Relaxed point defects in GaAuS2 (Ibam)

Each is one defect in a periodic cell, named by the atoms that it adds and removes. Nearby atoms may have rearranged, and its site needn't be the most stable one. Unless it was free, the lattice is the bulk crystal's, which may come from another functional.

One S vacancy (Au12Ga12S23, charge -2), loosely relaxed in r2SCAN+rVV10:
47
Lattice="0 -8.7706 6.064 0 8.7706 6.064 -9.6863 4.3853 3.032" pbc="T T T"
Au -3.058 0.055 2.917
S -0.991 1.14 2.913
S -4.741 3.434 3.031
Au -7.05 4.471 3.406
Ga -6.42 0.01 4.504
Ga -9.248 4.215 4.478
Ga -3.348 4.468 4.523
S -4.538 -3.182 6.017
S -7.677 -1.246 5.983
Au -3.247 -0.017 6.05
S -2.053 3.212 5.962
Au -0.043 4.4 6.012
S -1.015 7.708 5.98
S -2.047 -5.599 6.12
Au -0.01 -4.482 6.079
S -1.287 -1.267 6.069
S -5.224 1.209 6.057
S -4.55 5.601 6.142
S -7.706 7.555 6.085
Au -6.499 4.282 6.225
S -8.427 2.907 6.319
Ga -6.468 -0.057 7.547
Ga -3.335 -4.342 7.594
Ga -9.683 4.298 7.601
Ga -3.243 4.35 7.566
Ga -6.402 8.77 7.551
Ga -0.073 -0.05 7.668
S -1.404 1.3 8.868
Au -3.263 -0.046 9.042
Au -0.006 -4.358 9.094
S -2.013 -3.168 9.073
S -5.245 -1.298 9.063
S -7.706 1.111 9.097
S -4.486 3.164 9.108
Au -0.007 4.306 9.058
Au -6.475 4.377 9.129
S -8.488 5.549 9.126
S -1.982 5.544 9.083
S -5.083 7.651 9.065
S -7.701 9.939 9.053
Ga -6.437 -0.073 10.602
Ga -3.236 4.366 10.619
Au -3.065 -0.001 12.059
S -5.129 1.126 12.071
S -8.475 3.097 12.081
Au -6.521 4.342 12.083
Ga -9.133 5.064 13.776

One S vacancy (Au12Ga12S23, charge -1, atomic moments summing to 0.7 μB), loosely relaxed in r2SCAN+rVV10:
47
Lattice="0 -8.7706 6.064 0 8.7706 6.064 -9.6863 4.3853 3.032" pbc="T T T"
Au -3.11 0.053 2.973
S -1.076 1.187 2.967
S -4.858 3.525 3.012
Au -7.218 4.609 3.221
Ga -6.431 -0.001 4.54
Ga -9.32 4.34 4.53
Ga -3.397 4.46 4.511
Ga -0.011 -0.071 4.558
S -4.546 -3.148 5.975
S -5.214 1.244 6.047
S -2.071 3.207 5.959
Au -0.051 4.374 6.012
S -2.063 -5.58 6.118
Au -0.027 -4.452 6.088
S -7.67 -1.229 6.058
S -1.285 -1.232 6.092
Au -3.227 0.035 6.08
Au -6.551 4.345 6.112
S -4.571 5.62 6.121
S -7.693 7.581 6.064
S -1.046 7.633 6.063
S -8.457 2.95 6.251
Ga -3.257 4.371 7.546
Ga -3.388 -4.324 7.578
Ga -6.431 0.004 7.566
Ga -6.413 8.775 7.571
Au -0.028 -4.388 9.088
S -2.036 -3.201 9.075
S -5.131 -1.168 9.072
Au -3.1 0.012 9.134
S -7.713 1.13 9.103
S -4.458 3.132 9.08
Au -6.448 4.346 9.059
Au -0.004 4.329 9.074
S -8.446 5.55 9.09
S -1.986 5.556 9.064
S -5.119 7.628 9.09
S -7.718 9.929 9.085
S -1.083 1.181 9.154
Ga -6.405 -0.019 10.613
Ga -9.666 4.321 10.64
Ga -3.241 4.377 10.598
S -8.397 2.959 11.956
Au -6.504 4.336 12.018
Au -3.071 -0.009 12.113
S -5.11 1.151 12.119
Ga -9.189 4.405 13.71

One Ga vacancy (Au12Ga11S24, charge -3), relaxed in r2SCAN+rVV10:
47
Lattice="0 -8.7706 6.064 0 8.7706 6.064 -9.6863 4.3853 3.032" pbc="T T T"
Au -3.194 0.072 3.038
Au -0.009 4.317 3.035
S -4.523 3.185 3.075
S -1.31 1.388 3.19
Ga -0.004 -0.006 4.335
Ga -6.446 0.027 4.526
Ga -3.228 4.392 4.556
S -1.286 7.412 5.947
S -2.003 -5.648 6.042
S -7.697 -1.191 6.021
S -1.214 -1.204 6.047
S -4.461 -3.199 6.083
Au -3.211 -0.014 6.064
Au -9.668 0.061 6.061
S -5.201 1.194 6.08
S -1.988 3.217 6.102
Au -6.497 4.305 6.077
Au -0.005 4.45 6.063
S -4.525 5.574 6.055
S -7.682 7.53 6.092
Au -3.191 8.703 6.052
S -8.41 3.022 6.155
Ga -3.242 -4.466 7.587
Ga -6.489 -0.004 7.578
Ga -3.226 4.453 7.585
Ga -6.446 8.782 7.575
S -8.358 -2.978 8.906
Au -6.492 -4.318 9.097
S -1.992 -3.22 9.056
S -5.201 -1.205 9.068
Au -9.683 -0.072 9.11
Au -3.212 0.005 9.093
S -7.708 1.176 9.137
S -1.219 1.201 9.122
S -4.458 3.214 9.101
Au -6.467 4.392 9.094
S -8.461 5.583 9.056
S -1.981 5.645 9.118
S -5.181 7.595 9.082
S -7.679 10.016 9.074
Ga -6.45 -0.044 10.619
Ga -9.682 4.395 10.609
Ga -3.201 4.401 10.619
S -5.182 1.176 12.111
S -8.459 3.189 12.14
Au -6.464 4.382 12.128
Ga -9.679 4.39 13.844

One Au vacancy (Au11Ga12S24, charge -1), relaxed in r2SCAN+rVV10:
47
Lattice="0 -8.7706 6.064 0 8.7706 6.064 -9.6863 4.3853 3.032" pbc="T T T"
Au -0.001 -4.38 3.029
Au -3.23 0.051 3.023
S -1.221 1.225 3.036
S -4.551 3.199 3.038
Ga -6.458 0.024 4.538
Ga -3.29 4.329 4.498
Ga -9.618 4.471 4.502
S -7.702 -1.204 6.048
S -8.437 3.184 6.042
S -1.975 3.191 6.05
S -2.007 -5.603 6.057
S -4.475 -3.174 6.08
S -1.238 -1.214 6.065
Au -3.224 -0.001 6.06
S -5.21 1.209 6.073
Au -6.455 4.39 6.089
S -4.472 5.595 6.056
S -7.703 7.567 6.09
S -1.219 7.584 6.076
Ga -3.295 -4.462 7.622
Ga -6.453 -0.02 7.582
Ga -0.002 -0.004 7.594
Ga -9.684 4.373 7.562
Ga -3.219 4.394 7.561
Ga -6.457 8.808 7.582
Au -0.008 -4.382 9.093
S -8.363 -3.187 9.086
S -2.004 -3.194 9.081
S -5.22 -1.252 9.086
Au -9.681 -0.049 9.098
Au -3.23 -0.034 9.098
S -7.702 1.184 9.101
S -1.251 1.198 9.104
S -4.459 3.186 9.094
Au -6.454 4.39 9.092
S -8.451 5.592 9.093
S -1.985 5.605 9.089
S -5.207 7.588 9.086
Au -9.682 8.806 9.086
S -7.692 10.026 9.099
Ga -6.454 -0.038 10.606
Ga -3.227 4.406 10.625
Au -3.217 0 12.125
S -5.21 1.204 12.099
S -8.44 3.185 12.137
Au -6.456 4.389 12.096
Ga -9.624 4.452 13.692

One interstitial S atom (Au12Ga12S25, charge -2), relaxed in r2SCAN+rVV10:
49
Lattice="0 -8.7706 6.064 0 8.7706 6.064 -9.6863 4.3853 3.032" pbc="T T T"
Ga -0.132 0.249 1.368
Au -3.242 -0.075 2.906
S -1.338 1.264 3.052
S -4.549 3.209 3.172
Au -0.026 4.249 3.161
Ga -6.339 -0.207 4.506
Ga -3.239 4.419 4.654
S -4.806 0.845 5.737
S -8.503 3.383 5.704
Au -2.909 -0.382 5.846
Au -6.376 4.494 5.897
S -1.293 7.689 5.948
S -0.859 -1.422 5.963
S -7.651 -1.14 6.14
Au -9.646 0.031 6.111
Au -0.005 4.383 6.149
S -4.4 5.749 6.108
S -2.303 -5.798 6.152
S -2.044 3.234 6.206
S -7.752 7.361 6.179
Au -0.252 -4.785 6.274
S -4.4 -3.043 6.261
Ga -9.576 4.386 7.446
Ga -6.445 0.346 7.561
S -6.407 2.533 7.576
Ga -6.503 8.693 7.565
Ga -3.288 -4.441 7.701
Ga -3.247 4.528 7.715
S -8.481 -3.032 8.927
S -1.261 1.202 8.937
S -5.191 7.399 8.929
S -5.253 -1.14 8.992
Au -3.236 -0.012 8.996
S -8.5 5.714 9.029
Au -6.492 -4.262 9.074
S -1.964 -3.229 9.156
S -1.863 5.739 9.158
S -7.642 9.886 9.15
Au -6.501 4.512 9.265
S -8.071 0.869 9.39
S -4.365 3.433 9.366
Ga -0.019 0.078 10.499
Ga -9.606 4.374 10.521
Ga -6.59 -0.226 10.617
Ga -3.1 4.612 10.772
Au -3.34 0.021 12.017
S -5.381 1.14 12.053
S -8.379 3.247 12.12
Au -6.398 4.504 12.182

One interstitial S atom (Au12Ga12S25, charge -1, atomic moments summing to 0.6 μB), loosely relaxed in r2SCAN+rVV10:
49
Lattice="0 -8.7706 6.064 0 8.7706 6.064 -9.6863 4.3853 3.032" pbc="T T T"
Ga -0.113 0.114 1.49
Au -3.33 -0.175 2.929
S -4.546 3.384 3.033
S -1.394 1.165 3.067
Au -0.046 4.379 3.117
Ga -6.399 -0.226 4.478
Ga -0.046 -0.055 4.52
Ga -3.264 4.477 4.609
S -4.605 0.993 5.072
S -8.506 3.28 5.932
Au -3 -0.328 5.962
Au -6.502 4.527 6.049
S -1.273 7.609 6.026
S -4.469 -2.973 6.146
S -0.996 -1.433 6.133
Au -9.648 0.03 6.114
S -2.057 3.186 6.092
Au -0.038 4.353 6.129
S -7.802 7.468 6.1
S -2.124 -5.577 6.161
Au -0.098 -4.465 6.193
S -7.622 -1.108 6.192
S -4.467 5.667 6.157
S -5.618 2.05 6.949
Ga -3.252 -4.224 7.641
Ga -6.532 8.672 7.587
Ga -6.542 0.24 7.726
Ga -3.301 4.334 7.672
S -5.305 7.275 8.922
Au -3.259 0.008 9.038
S -1.266 1.209 9.028
Au -6.53 -4.186 9.127
S -8.555 -3.043 9.077
S -5.261 -1.169 9.089
Au -6.51 4.404 9.142
S -8.503 5.607 9.054
S -1.942 5.617 9.091
S -1.968 -3.084 9.178
S -7.692 9.877 9.157
S -7.857 1.181 9.352
S -4.47 3.292 9.364
Ga -0.034 0.066 10.598
Ga -9.626 4.364 10.621
Ga -6.515 -0.086 10.682
Ga -3.199 4.574 10.722
Au -3.295 -0.008 12.108
S -5.301 1.169 12.177
S -8.38 3.251 12.202
Au -6.424 4.515 12.177

One interstitial Ga atom (Au12Ga13S24, charge +3), relaxed in r2SCAN+rVV10:
49
Lattice="0 -8.7706 6.064 0 8.7706 6.064 -9.6863 4.3853 3.032" pbc="T T T"
Ga -0.121 0.128 1.464
S -4.493 3.192 3.014
Au -3.262 0.022 3.102
S -1.286 1.259 3.064
Ga -6.63 -0.072 4.506
Ga -3.183 4.38 4.515
Ga -0.033 0.059 4.561
Au -6.492 4.441 5.825
S -1.977 -5.542 6.039
Au -0.04 -4.263 5.989
S -7.827 -1.369 5.989
S -1.999 3.138 6.048
S -8.497 3.194 6.025
Au -0.016 4.355 6.019
S -4.47 5.59 6.029
S -7.659 7.544 6.032
S -4.463 -3.089 6.096
S -1.249 -1.173 6.072
Au -3.195 0.104 6.134
S -1.238 7.541 6.083
Au -3.212 8.764 6.089
S -5.333 1.042 6.19
Ga -3.184 4.407 7.547
Ga -3.212 -4.357 7.59
Ga -6.469 -0.501 7.581
Ga -0.009 0.019 7.613
Ga -6.467 2.676 7.574
Ga -6.45 8.786 7.579
Au -6.479 -4.352 9.038
S -7.59 1.048 8.973
S -1.971 5.674 9.03
S -1.929 -3.174 9.084
S -8.459 -3.124 9.062
Au -3.205 -0.05 9.106
S -1.257 1.217 9.123
S -4.405 3.182 9.145
Au -0.036 4.374 9.063
S -8.416 5.607 9.117
S -5.235 7.563 9.135
S -7.742 9.993 9.074
S -5.116 -1.38 9.166
Au -6.403 4.441 9.322
Ga -0.008 -0.026 10.603
Ga -3.134 4.554 10.646
Ga -6.291 -0.076 10.651
Au -9.639 -0.007 12.067
S -5.176 1.233 12.137
S -8.403 3.178 12.122
Au -6.43 4.43 12.178

One interstitial Ga atom (Au12Ga13S24, charge +1), relaxed in r2SCAN+rVV10:
49
Lattice="0 -8.7706 6.064 0 8.7706 6.064 -9.6863 4.3853 3.032" pbc="T T T"
Ga -0.168 0.24 1.396
Au -3.263 0.013 3.04
S -1.346 1.326 3.048
S -4.525 3.21 3.113
Ga -6.513 -0.159 4.533
Ga -3.201 4.433 4.571
S -8.472 3.432 5.826
Au -6.454 4.702 5.881
S -7.789 -1.389 6.014
S -1.056 -1.267 5.965
Au -3.118 -0.2 6.037
S -1.269 7.613 6.024
S -2.092 -5.665 6.087
Au -0.06 -4.564 6.11
Au -9.677 -0.029 6.092
S -5.174 0.868 6.119
S -2.022 3.203 6.114
Au -0.016 4.397 6.086
S -4.38 5.732 6.077
Au -9.665 8.709 6.085
S -4.434 -3.111 6.152
S -7.711 7.455 6.167
Ga -6.533 2.703 7.548
Ga -9.67 4.501 7.496
Ga -3.25 -4.422 7.639
Ga -6.45 -0.431 7.604
Ga -3.175 4.503 7.627
Ga -6.473 8.778 7.602
S -8.489 -3.084 8.962
S -1.294 1.195 9.021
Au -6.514 -4.333 9.057
S -1.934 -3.196 9.082
Au -3.223 -0.096 9.057
S -7.682 0.855 9.124
S -8.482 5.727 9.07
S -1.883 5.71 9.118
S -5.204 7.506 9.054
S -5.122 -1.437 9.163
S -4.413 3.362 9.221
Au -6.405 4.677 9.23
S -7.692 9.957 9.155
Ga -0.027 0.002 10.528
Ga -9.661 4.409 10.563
Ga -6.393 -0.238 10.677
Ga -3.102 4.554 10.693
Au -3.27 0.018 12.093
S -5.277 1.182 12.092
S -8.41 3.198 12.079
Au -6.416 4.418 12.15

One interstitial Au atom (Au13Ga12S24, charge +1), relaxed in r2SCAN+rVV10:
49
Lattice="0 -8.7706 6.064 0 8.7706 6.064 -9.6863 4.3853 3.032" pbc="T T T"
Ga -0.071 0.167 1.464
Au -0.019 -4.371 3.04
Au -3.244 -0.006 3.04
S -1.304 1.285 3.053
S -4.502 3.195 3.057
Ga -6.52 -0.124 4.495
Ga -0.001 0.084 4.533
Ga -3.207 4.404 4.545
S -5.133 1.013 5.937
Au -6.474 4.512 5.939
S -2.104 -5.636 6.03
S -7.778 -1.288 6.038
S -1.116 -1.252 6.047
S -8.49 3.302 5.974
S -4.441 5.664 6.035
Au -0.106 -4.486 6.058
S -4.467 -3.087 6.131
Au -3.116 -0.093 6.063
S -2.006 3.195 6.089
Au -0.01 4.392 6.059
S -7.696 7.48 6.111
S -1.229 7.598 6.066
Au -9.668 8.715 6.054
Ga -3.246 -4.393 7.599
Ga -6.464 -0.258 7.583
Au -6.496 2.295 7.597
Ga -3.191 4.49 7.58
Ga -6.459 8.773 7.576
S -8.447 -3.096 9.03
Au -6.479 -4.343 9.069
S -1.944 -3.193 9.077
S -5.142 -1.307 9.106
Au -3.207 -0.021 9.071
S -1.251 1.227 9.078
S -4.42 3.31 9.143
S -8.458 5.683 9.105
S -1.939 5.708 9.091
S -5.207 7.511 9.052
S -7.7 9.968 9.105
S -7.779 0.998 9.248
Au -6.421 4.544 9.203
Ga -9.657 4.41 10.614
Ga -3.188 4.555 10.649
Ga -6.387 -0.162 10.663
Au -3.23 0.006 12.12
S -5.228 1.193 12.099
S -8.409 3.194 12.123
Au -6.432 4.43 12.158
Ga -9.685 4.399 13.615

S in place of one Ga atom (Au12Ga11S25, charge +1), relaxed in r2SCAN+rVV10:
48
Lattice="0 -8.7706 6.064 0 8.7706 6.064 -9.6863 4.3853 3.032" pbc="T T T"
S -1.156 0.954 2.941
Au -3.2 -0.13 3.008
S -4.559 3.218 3.03
Au -0.023 4.371 3.036
Ga -6.465 0.017 4.54
S -9.536 4.413 4.574
Ga -3.286 4.39 4.552
Au -3.219 -0.023 6.037
S -5.188 1.211 6.042
S -2.012 3.174 6.039
Au -6.527 4.293 6.047
S -2.015 -5.571 6.078
Au -0.015 -4.371 6.074
S -4.492 -3.135 6.058
S -1.272 -1.281 6.117
S -7.703 -1.189 6.061
Au -0.026 4.386 6.067
S -4.549 5.571 6.08
S -7.729 7.535 6.063
S -8.368 2.905 6.233
S -1.094 7.805 6.205
Ga -3.271 -4.352 7.586
Ga -6.446 0.019 7.578
Ga -0.036 0.003 7.59
Ga -3.281 4.345 7.576
Ga -6.484 8.754 7.579
Ga -9.601 4.177 7.654
S -8.334 -2.843 8.853
Au -6.511 -4.233 9.099
S -2.001 -3.175 9.127
S -5.184 -1.209 9.081
Au -3.21 0.011 9.13
S -7.693 1.199 9.124
S -1.263 1.261 9.09
S -4.502 3.16 9.125
Au -6.487 4.373 9.109
Au -0.019 4.384 9.092
S -8.485 5.576 9.071
S -2.012 5.582 9.06
S -5.247 7.534 9.095
S -7.725 9.982 9.089
Ga -6.454 -0.044 10.612
Ga -3.251 4.406 10.615
S -5.208 1.177 12.132
S -8.458 3.194 12.14
Au -6.469 4.411 12.109
Au -3.17 0.054 12.16
Ga -9.555 4.581 13.592

S in place of one Au atom (Au11Ga12S25, charge +1), relaxed in r2SCAN+rVV10:
48
Lattice="0 -8.7706 6.064 0 8.7706 6.064 -9.6863 4.3853 3.032" pbc="T T T"
S -4.465 3.071 2.92
Au -3.214 0.028 3.033
Au -0.015 4.371 3.037
S -1.227 1.246 3.051
Ga -6.471 -0.077 4.546
Ga -9.653 4.445 4.535
Ga -3.288 4.351 4.516
Ga -0.01 0.002 4.562
S -1.93 -5.644 6.033
S -5.23 1.189 6.028
S -2.071 3.097 6.024
S -4.416 -3.207 6.055
S -7.681 -1.268 6.106
S -1.246 -1.214 6.086
Au -3.237 -0.014 6.061
S -8.46 3.173 6.074
Au -0.06 4.277 6.056
Au -6.475 4.359 6.141
S -4.506 5.57 6.059
S -7.707 7.556 6.056
S -1.239 7.581 6.092
Au -3.228 8.794 6.096
Ga -3.131 -4.434 7.558
Ga -6.444 0.007 7.593
Ga -0.048 0.022 7.606
Ga -3.256 4.337 7.561
Ga -6.484 8.755 7.597
S -6.337 -4.48 8.6
S -1.971 5.553 9.044
S -2.006 -3.189 9.105
S -8.47 -3.085 9.085
S -5.201 -1.186 9.115
Au -9.648 -0.018 9.073
Au -3.236 0.042 9.125
S -7.694 1.239 9.095
S -1.258 1.254 9.11
S -4.491 3.143 9.144
S -8.442 5.611 9.139
S -5.182 7.543 9.076
S -7.768 9.884 9.133
Au -6.463 4.385 9.241
Ga -6.458 0.015 10.615
Ga -3.155 4.355 10.595
Ga -0.026 0.071 10.659
S -8.469 3.195 12.15
Au -9.677 8.707 12.108
S -5.229 1.219 12.156
Au -6.428 4.351 12.163

S in place of one Au atom (Au11Ga12S25, charge -1), loosely relaxed in r2SCAN+rVV10:
48
Lattice="0 -8.7706 6.064 0 8.7706 6.064 -9.6863 4.3853 3.032" pbc="T T T"
Ga -0.016 0.095 1.485
Au -3.256 -0.015 3.035
S -4.418 3.072 3.01
S -6.208 4.211 3.004
S -1.299 1.243 3.054
Ga -6.479 -0.072 4.533
Ga -0.019 0.027 4.543
Ga -3.197 4.329 4.539
Au -6.461 4.358 5.917
S -1.956 -5.634 6.018
S -5.245 1.203 6.014
S -8.5 3.226 6.036
S -4.452 5.545 6.035
S -7.697 7.532 6.038
S -4.434 -3.212 6.081
S -7.695 -1.243 6.101
S -1.251 -1.188 6.074
Au -3.255 -0.003 6.059
S -2.006 3.09 6.077
Au -0.014 4.285 6.062
S -1.251 7.571 6.073
Au -9.678 8.751 6.051
Au -3.245 8.766 6.067
Ga -3.178 -4.439 7.558
Ga -6.46 0.03 7.583
Ga -0.001 0.02 7.594
Ga -3.242 4.343 7.568
Ga -6.477 8.73 7.58
S -1.98 -3.195 9.086
S -8.541 -3.065 9.099
S -5.212 -1.177 9.082
Au -9.659 -0.024 9.074
Au -3.237 0.04 9.092
S -7.708 1.243 9.101
S -1.249 1.241 9.09
S -4.476 3.155 9.106
Au -6.464 4.372 9.127
S -8.447 5.601 9.096
S -1.982 5.569 9.064
S -5.218 7.5 9.076
S -7.737 9.901 9.101
Ga -6.458 0.009 10.6
Ga -3.22 4.372 10.604
S -5.234 1.203 12.146
S -8.472 3.204 12.148
Au -9.677 8.745 12.121
Au -6.45 4.374 12.301
Ga -9.679 4.449 13.681

Ga in place of one S atom (Au12Ga13S23, charge +1), relaxed in r2SCAN+rVV10:
48
Lattice="0 -8.7706 6.064 0 8.7706 6.064 -9.6863 4.3853 3.032" pbc="T T T"
Ga -0.269 -0.056 1.394
S -1.323 1.201 3.026
S -4.526 3.247 3.013
Au -3.286 -0.023 3.063
Ga -6.439 0.015 4.52
Ga -3.202 4.373 4.523
S -8.484 3.255 5.89
Au -6.508 4.471 5.911
S -2.013 -5.714 6.043
S -4.413 -3.191 6.044
S -5.152 1.208 6.025
S -1.955 3.16 6.044
S -7.66 7.548 6.045
S -7.664 -1.205 6.062
S -1.159 -1.224 6.1
Au -3.158 -0.011 6.06
S -4.46 5.578 6.051
S -1.484 7.333 6.067
Au -9.646 8.749 6.054
Au -3.342 8.729 6.071
Ga -6.372 0.009 7.544
Ga -9.669 4.383 7.539
Ga -3.201 -4.42 7.572
Ga -3.23 4.346 7.561
Ga -6.464 8.816 7.585
Au -6.227 -3.786 9.088
S -1.939 -3.197 9.056
S -5.092 -1.141 9.075
Au -9.588 -0.337 9.063
Au -3.158 0.118 9.055
S -7.726 1.091 9.075
S -4.503 3.134 9.07
Au -6.471 4.357 9.072
S -1.978 5.549 9.098
S -8.426 5.601 9.073
S -5.256 7.525 9.067
Au -9.665 8.784 9.089
S -7.696 10.031 9.105
Ga -8.358 -2.699 9.166
S -1.178 1.3 9.155
Ga -6.388 0.007 10.61
Ga -3.24 4.325 10.582
Ga -0.244 -0.086 10.749
Ga -9.624 4.422 10.669
S -5.248 1.289 12.123
Au -9.659 8.759 12.101
S -8.442 3.267 12.307
Au -6.487 4.517 12.255

Ga in place of one S atom (Au12Ga13S23, charge +3), loosely relaxed in r2SCAN+rVV10:
48
Lattice="0 -8.7706 6.064 0 8.7706 6.064 -9.6863 4.3853 3.032" pbc="T T T"
S -1.044 1.23 2.904
Au -3.073 0.078 3.015
S -4.844 3.654 3.105
Au -7.181 4.786 3.333
Ga -6.269 0.09 4.521
Ga -9.425 4.34 4.452
Ga -3.354 4.507 4.634
S -4.67 -3.18 5.993
S -2.004 3.231 6.016
S -1.163 -1.175 6.093
Au -9.679 0.082 6.081
Au -3.101 0.086 6.11
S -5.106 1.269 6.093
S -8.42 3.018 6.079
Au -6.521 4.37 6.097
S -7.611 7.517 6.107
Au -9.641 8.669 6.094
S -2.139 -5.615 6.233
S -7.669 -1.099 6.162
S -4.539 5.648 6.222
S -1.251 7.491 6.212
Au -3.184 8.793 6.168
Ga -9.632 4.374 7.531
Ga -3.458 -4.227 7.599
Ga -6.293 0.096 7.644
Ga -3.217 4.346 7.625
Ga -6.399 8.792 7.612
Ga -8.603 -2.659 7.824
Au -6.392 4.255 9.047
S -8.291 5.591 9.019
S -4.974 -1.075 9.129
Au -9.654 -0.379 9.133
S -4.426 3.014 9.1
S -5.07 7.63 9.119
Au -9.676 8.79 9.121
S -7.673 9.975 9.146
S -1.902 -3.197 9.157
Au -2.976 0.185 9.237
S -7.755 1.001 9.151
S -0.841 1.225 9.245
S -2.04 5.555 9.189
Ga -0.817 -1.142 10.073
Ga -9.444 4.374 10.548
Ga -6.354 -0.023 10.675
Ga -3.301 4.298 10.658
S -8.467 2.89 12.035
S -5.166 1.262 12.163
Au -6.705 4.401 12.275

Ga in place of one S atom (Au12Ga13S23, charge -1), relaxed in r2SCAN+rVV10:
48
Lattice="0 -8.7706 6.064 0 8.7706 6.064 -9.6863 4.3853 3.032" pbc="T T T"
S -0.949 1.087 2.789
Au -3.047 0.068 2.906
S -4.644 3.338 3.098
Au -6.911 4.385 3.468
Ga -9.264 4.089 4.349
Ga -6.388 0.071 4.487
Ga -3.293 4.444 4.583
S -1.248 -1.251 6.017
S -7.662 -1.144 5.995
Au -3.203 0.003 5.982
S -5.164 1.248 6.032
S -2.011 3.202 6.045
Au -0.012 4.41 6.048
S -1.207 7.446 5.987
S -2.014 -5.572 6.147
S -4.542 -3.182 6.102
S -7.676 7.569 6.08
Au -9.675 8.778 6.084
S -8.389 2.887 6.237
S -4.536 5.58 6.171
Au -6.463 4.24 6.274
Ga -9.646 4.3 7.517
Ga -6.385 8.804 7.538
Ga -3.31 -4.36 7.642
Ga -0.054 -0.002 7.57
Ga -6.462 0.079 7.56
Ga -3.23 4.36 7.624
Ga -8.249 -2.44 8.649
S -1.405 1.275 8.889
S -5.262 -1.245 9.024
Au -3.301 -0.028 8.978
S -7.687 9.983 9.038
S -1.992 -3.181 9.113
Au -9.594 -0.134 9.133
S -7.665 1.277 9.132
Au -0.002 4.383 9.084
S -8.465 5.573 9.066
S -1.999 5.575 9.142
S -5.08 7.677 9.062
S -4.481 3.174 9.168
Au -6.467 4.387 9.187
Ga -6.447 -0.032 10.58
Ga -0.144 0.317 10.66
Ga -3.244 4.387 10.678
Au -3.158 -0.06 12.076
S -5.141 1.188 12.053
S -8.553 3.246 12.182
Au -6.578 4.443 12.223

Ga in place of one S atom (Au12Ga13S23, charge -3), loosely relaxed in r2SCAN+rVV10:
48
Lattice="0 -8.7706 6.064 0 8.7706 6.064 -9.6863 4.3853 3.032" pbc="T T T"
Ga 0 0.191 1.51
S -4.283 3.048 3.029
Au -3.29 -0.07 3.072
Au -0.021 4.379 3.055
S -1.347 1.151 3.259
Ga -6.456 -0.006 4.535
Ga -3.206 4.385 4.519
Ga -0.022 -0.159 4.558
S -1.926 -5.519 6.013
S -7.701 -1.229 6.017
Au -6.481 4.364 6.007
S -4.49 5.591 6.025
S -4.51 -3.209 6.096
S -1.286 -1.353 6.091
Au -3.275 -0.105 6.08
Au -9.675 -0.008 6.069
S -5.227 1.172 6.058
S -8.452 3.098 6.077
S -1.947 3.257 6.084
S -1.319 7.559 6.07
S -7.736 7.541 6.191
Ga -3.181 -4.451 7.552
Ga -0.053 -0.094 7.59
Ga -6.628 0.074 7.629
Ga -3.191 4.492 7.573
Ga -6.464 8.839 7.575
S -1.335 1.2 8.946
Au -6.269 -4.279 9.087
S -1.994 -3.145 9.057
Ga -8.259 -2.953 9.113
S -5.304 -1.143 9.078
Au -9.006 -0.657 9.128
Au -3.329 0.04 9.056
S -7.599 1.566 9.087
S -4.412 3.262 9.071
Au -6.473 4.356 9.102
S -8.499 5.51 9.091
S -1.939 5.658 9.122
S -5.278 7.525 9.052
Au -9.67 8.896 9.107
S -7.657 10.072 9.121
Ga -6.715 -0.021 10.533
Ga -3.196 4.429 10.636
S -5.295 1.189 12.049
Au -3.296 -0.009 12.092
S -8.488 3.106 12.092
Au -6.505 4.349 12.174
Ga -9.668 4.561 13.681

Ga in place of one S atom (Au12Ga13S23, charge +2, atomic moments summing to 0.8 μB), loosely relaxed in r2SCAN+rVV10:
48
Lattice="0 -8.7706 6.064 0 8.7706 6.064 -9.6863 4.3853 3.032" pbc="T T T"
S -0.981 1.191 2.883
Au -3.043 0.105 2.98
S -4.78 3.594 3.111
Au -7.121 4.628 3.34
Ga -6.292 0.138 4.502
Ga -9.332 4.264 4.453
Ga -3.34 4.473 4.662
S -4.665 -3.171 6.031
S -7.623 -1.071 6.043
S -1.203 -1.198 6.088
Au -9.676 0.045 6.055
Au -3.128 0.086 6.069
S -5.096 1.327 6.062
S -1.982 3.222 6.054
S -7.604 7.543 6.081
Au -9.64 8.686 6.093
Au -3.172 8.792 6.125
S -8.423 2.944 6.158
Au -6.511 4.299 6.161
S -4.552 5.609 6.234
S -1.258 7.468 6.23
S -2.119 -5.57 6.255
Ga -9.634 4.336 7.546
Ga -3.426 -4.208 7.628
Ga -6.331 0.134 7.577
Ga -3.226 4.338 7.648
Ga -6.374 8.815 7.574
Ga -8.567 -2.545 8.029
S -8.338 5.582 9.047
S -5.082 -1.115 9.07
Au -9.638 -0.303 9.119
Au -3.074 0.097 9.135
S -7.74 1.088 9.119
S -4.446 3.046 9.143
Au -6.414 4.282 9.113
S -5.055 7.687 9.1
Au -9.662 8.807 9.109
S -7.664 10.012 9.083
S -1.905 -3.187 9.198
S -0.968 1.131 9.239
S -2.029 5.54 9.199
Ga -0.785 -1.093 10.112
Ga -6.374 0.005 10.631
Ga -9.522 4.373 10.565
Ga -3.3 4.319 10.688
S -8.466 2.91 12.028
S -5.147 1.269 12.108
Au -6.705 4.418 12.305
